Relaxed structures: Pnna GeAsSe(001) on I-42m Zr3GeO8(001)

1 cell of GeAsSe(001) on 2 of Zr3GeO8(001), with [100] along [100]; the film is strained by −1.6% and −1.7% in the plane and +1.9% along its normal. The learned potential PET-MAD placed the film on the substrate, for up to three pairs of terminations. DFT then relaxed up to 6 Å on each side of the interface, with the rest of the substrate held and the rest of the film rigid, and the same atoms of each slab alone.

The interface (16 As, 24 Ge, 64 O, 16 Se and 24 Zr atoms), relaxed in r2SCAN+rVV10:
144
Lattice="5.0088 0 0 0 10.0177 0 0 0 57.6" pbc="T T F"
O 1.334 1.342 6.974
O 3.663 3.671 6.973
O 1.334 6.351 6.974
O 3.663 8.68 6.973
Ge 2.499 2.505 7.679
Ge 2.499 7.514 7.679
Zr 5.003 0.002 7.909
Zr 5.003 5.011 7.909
O 3.58 1.425 8.64
O 1.418 3.585 8.642
O 3.58 6.434 8.64
O 1.418 8.594 8.642
O 0.961 0.966 9.576
O 4.038 4.044 9.575
O 0.961 5.975 9.576
O 4.038 9.053 9.575
Zr 2.501 0.003 10.466
Zr 5.007 2.507 10.465
Zr 2.501 5.012 10.466
Zr 5.007 7.516 10.465
O 3.478 1.532 11.396
O 1.53 3.48 11.394
O 3.478 6.541 11.396
O 1.53 8.489 11.394
O 1.069 1.069 12.158
O 3.94 3.94 12.158
O 1.069 6.078 12.158
O 3.94 8.949 12.158
Ge 0 0 13.095
Zr 2.504 2.504 13.095
Ge 0 5.009 13.095
Zr 2.504 7.513 13.095
O 3.94 1.069 14.032
O 1.069 3.94 14.032
O 3.94 6.078 14.032
O 1.069 8.949 14.032
O 1.519 1.519 14.757
O 3.49 3.49 14.757
O 1.519 6.528 14.757
O 3.49 8.499 14.757
Zr 2.504 0 15.708
Zr 0 2.504 15.708
Zr 2.504 5.009 15.708
Zr 0 7.513 15.708
O 4.023 0.986 16.66
O 0.986 4.023 16.66
O 4.023 5.994 16.66
O 0.986 9.032 16.66
O 1.435 1.435 17.385
O 3.573 3.573 17.385
O 1.435 6.444 17.385
O 3.573 8.582 17.385
Zr 0 0 18.322
Ge 2.504 2.504 18.322
Zr 0 5.009 18.322
Ge 2.504 7.513 18.322
O 3.573 1.435 19.259
O 1.435 3.573 19.259
O 3.573 6.444 19.259
O 1.435 8.582 19.259
O 0.986 0.986 19.984
O 4.023 4.023 19.984
O 0.986 5.994 19.984
O 4.023 9.032 19.984
Zr 2.504 0 20.936
Zr 0 2.504 20.936
Zr 2.504 5.009 20.936
Zr 0 7.513 20.936
O 3.486 1.523 21.879
O 1.522 3.487 21.879
O 3.486 6.531 21.877
O 1.521 8.497 21.877
O 1.074 1.08 22.634
O 3.933 3.93 22.634
O 1.075 6.084 22.619
O 3.932 8.944 22.619
Ge 5.002 0.003 23.541
Ge 0.005 5.008 23.541
Zr 2.503 2.505 23.568
Zr 2.504 7.514 23.553
O 3.937 6.084 24.447
O 1.069 8.944 24.447
O 3.925 1.075 24.451
O 1.083 3.936 24.451
O 1.504 1.512 25.296
O 3.502 3.498 25.296
O 1.503 6.51 25.251
O 3.504 8.518 25.251
Zr 5.007 7.514 26.138
Zr 2.516 0.001 26.165
Zr 5.007 2.505 26.201
Zr 2.49 5.009 26.164
O 3.889 1.113 27.111
O 1.114 3.899 27.11
O 3.82 6.202 27.094
O 1.184 8.828 27.094
Se 1.592 0.967 29.195
Se 3.401 4.055 29.196
As 0.877 6.658 29.378
As 4.115 8.378 29.377
Ge 2.496 2.511 30.7
Ge 0.164 0.004 30.818
Ge 4.827 5.016 30.82
Ge 2.496 7.519 30.994
As 4.128 1.634 32.298
As 0.861 3.383 32.298
Se 3.415 5.953 32.485
Se 1.576 9.087 32.484
Se 0.905 5.98 35.189
Se 4.082 9.056 35.19
As 1.62 1.633 35.401
As 3.366 3.387 35.393
Ge 5.002 7.519 36.709
Ge 2.7 0.006 36.86
Ge 2.287 5.009 36.859
Ge 5 2.519 37.011
As 3.367 6.638 38.323
As 1.627 8.393 38.325
Se 4.086 0.977 38.528
Se 0.911 4.048 38.54
Se 1.584 0.977 41.218
Se 3.419 4.048 41.216
As 0.863 6.639 41.434
As 4.135 8.402 41.428
Ge 2.496 2.517 42.74
Ge 0.202 0.011 42.894
Ge 4.796 5.01 42.896
Ge 2.499 7.526 43.042
As 4.124 1.637 44.355
As 0.865 3.383 44.358
Se 3.414 5.985 44.56
Se 1.578 9.059 44.566
Se 0.879 5.943 47.267
Se 4.097 9.083 47.264
As 1.618 1.627 47.53
As 3.367 3.37 47.527
Ge 4.993 7.513 48.758
Ge 2.265 5.008 48.95
Ge 2.715 10.003 48.956
Ge 4.993 2.495 49.144
As 3.364 6.649 50.384
As 1.61 8.37 50.39
Se 4.083 0.941 50.645
Se 0.899 4.055 50.639

The strained slab of Pnna GeAsSe(001) alone (16 As, 16 Ge and 16 Se atoms), relaxed in r2SCAN+rVV10:
48
Lattice="5.0088 0 0 0 10.0177 0 0 0 34.56" pbc="T T F"
Se 1.559 0.944 6.523
Se 3.393 4.084 6.523
As 0.85 6.668 6.783
As 4.1 8.382 6.782
Ge 2.476 2.514 8.009
Ge 0.179 0.007 8.207
Ge 4.772 5.022 8.207
Ge 2.475 7.523 8.411
As 4.103 1.654 9.635
As 0.849 3.375 9.634
Se 3.387 5.949 9.894
Se 1.564 9.098 9.895
Se 0.885 5.982 12.59
Se 4.062 9.058 12.591
As 1.6 1.635 12.803
As 3.346 3.389 12.795
Ge 4.982 7.522 14.11
Ge 2.68 0.009 14.261
Ge 2.267 5.012 14.26
Ge 4.979 2.522 14.413
As 3.347 6.64 15.724
As 1.606 8.396 15.727
Se 4.066 0.979 15.93
Se 0.891 4.05 15.942
Se 1.564 0.979 18.62
Se 3.398 4.05 18.617
As 0.842 6.641 18.836
As 4.115 8.404 18.829
Ge 2.475 2.519 20.142
Ge 0.181 0.014 20.295
Ge 4.776 5.013 20.297
Ge 2.479 7.529 20.444
As 4.104 1.639 21.756
As 0.845 3.386 21.76
Se 3.394 5.988 21.962
Se 1.558 9.061 21.967
Se 0.859 5.946 24.668
Se 4.077 9.086 24.666
As 1.598 1.629 24.932
As 3.347 3.373 24.929
Ge 4.973 7.516 26.159
Ge 2.245 5.011 26.352
Ge 2.694 10.006 26.358
Ge 4.972 2.498 26.545
As 3.344 6.652 27.785
As 1.59 8.372 27.792
Se 4.063 0.944 28.046
Se 0.878 4.057 28.04

The interface (16 As, 24 Ge, 64 O, 16 Se and 24 Zr atoms), relaxed in r2SCAN+rVV10:
144
Lattice="5.0088 0 0 0 10.0177 0 0 0 57.6" pbc="T T F"
O 1.163 1.177 6.97
O 3.839 3.853 6.971
O 1.163 6.186 6.97
O 3.839 8.861 6.971
Zr 2.498 0.009 7.927
Zr 5.004 2.514 7.928
Zr 2.498 5.018 7.927
Zr 5.004 7.523 7.928
O 3.505 1.508 8.82
O 1.502 3.511 8.818
O 3.505 6.516 8.82
O 1.502 8.52 8.818
O 1.074 1.077 9.646
O 3.936 3.934 9.645
O 1.074 6.085 9.646
O 3.936 8.943 9.645
Zr 2.503 2.506 10.532
Zr 2.503 7.514 10.532
Ge 0 0 10.556
Ge 0 5.009 10.556
O 3.93 1.078 11.468
O 1.079 3.932 11.469
O 3.93 6.087 11.468
O 1.079 8.941 11.469
O 1.519 1.519 12.212
O 3.49 3.49 12.212
O 1.519 6.528 12.212
O 3.49 8.499 12.212
Zr 2.504 0 13.163
Zr 0 2.504 13.163
Zr 2.504 5.009 13.163
Zr 0 7.513 13.163
O 4.023 0.986 14.115
O 0.986 4.023 14.115
O 4.023 5.994 14.115
O 0.986 9.032 14.115
O 1.435 1.435 14.84
O 3.573 3.573 14.84
O 1.435 6.444 14.84
O 3.573 8.582 14.84
Zr 0 0 15.777
Ge 2.504 2.504 15.777
Zr 0 5.009 15.777
Ge 2.504 7.513 15.777
O 3.573 1.435 16.714
O 1.435 3.573 16.714
O 3.573 6.444 16.714
O 1.435 8.582 16.714
O 0.986 0.986 17.439
O 4.023 4.023 17.439
O 0.986 5.994 17.439
O 4.023 9.032 17.439
Zr 2.504 0 18.39
Zr 0 2.504 18.39
Zr 2.504 5.009 18.39
Zr 0 7.513 18.39
O 3.49 1.519 19.342
O 1.519 3.49 19.342
O 3.49 6.528 19.342
O 1.519 8.499 19.342
O 1.069 1.069 20.067
O 3.94 3.94 20.067
O 1.069 6.078 20.067
O 3.94 8.949 20.067
Ge 0 0 21.004
Zr 2.504 2.504 21.004
Ge 0 5.009 21.004
Zr 2.504 7.513 21.004
O 3.936 1.071 21.919
O 1.071 3.937 21.921
O 3.938 6.081 21.92
O 1.071 8.946 21.921
O 1.53 1.523 22.694
O 3.488 3.48 22.695
O 1.532 6.532 22.703
O 3.488 8.488 22.702
Zr 2.517 0.012 23.624
Zr 5.006 2.5 23.623
Zr 2.521 5.017 23.628
Zr 5.006 7.508 23.628
O 4.106 0.909 24.505
O 1.024 3.993 24.52
O 4.109 5.92 24.508
O 1.025 9.001 24.521
O 1.505 1.35 25.416
O 3.657 3.524 25.415
O 1.5 6.369 25.452
O 3.67 8.516 25.451
Zr 0.064 4.962 26.195
Zr 0.072 9.949 26.194
Ge 2.574 2.444 26.357
Ge 2.576 7.452 26.419
O 3.742 1.304 27.09
O 1.411 3.583 27.092
O 3.727 6.278 27.109
O 1.43 8.626 27.106
Se 1.001 5.871 29.187
Se 4.176 9.045 29.189
As 1.698 1.593 29.43
As 3.479 3.306 29.428
Ge 0.085 7.458 30.643
Ge 2.405 4.936 30.857
Ge 2.773 9.981 30.859
Ge 0.085 2.451 31.053
As 3.474 6.6 32.271
As 1.704 8.317 32.272
Se 4.183 0.873 32.539
Se 0.996 4.029 32.539
Se 1.672 0.914 35.213
Se 3.504 3.99 35.212
As 0.956 6.583 35.416
As 4.219 8.338 35.424
Ge 2.592 2.451 36.731
Ge 4.886 4.961 36.882
Ge 0.29 9.964 36.883
Ge 2.59 7.451 37.034
As 4.225 1.577 38.348
As 0.957 3.332 38.346
Se 3.51 5.922 38.563
Se 1.676 8.994 38.551
Se 1.008 5.923 41.239
Se 4.183 8.993 41.241
As 1.725 1.569 41.451
As 3.461 3.332 41.457
Ge 0.086 7.453 42.763
Ge 2.386 4.96 42.919
Ge 2.8 9.959 42.917
Ge 0.089 2.444 43.065
As 3.464 6.587 44.381
As 1.714 8.334 44.378
Se 4.177 0.912 44.589
Se 1.004 3.985 44.583
Se 1.687 0.887 47.287
Se 3.478 4.027 47.29
As 0.957 6.6 47.55
As 4.217 8.343 47.553
Ge 2.583 2.457 48.78
Ge 4.864 4.962 48.973
Ge 0.305 9.985 48.979
Ge 2.583 7.475 49.167
As 4.209 1.601 50.413
As 0.954 3.321 50.407
Se 3.498 5.915 50.662
Se 1.673 9.029 50.668
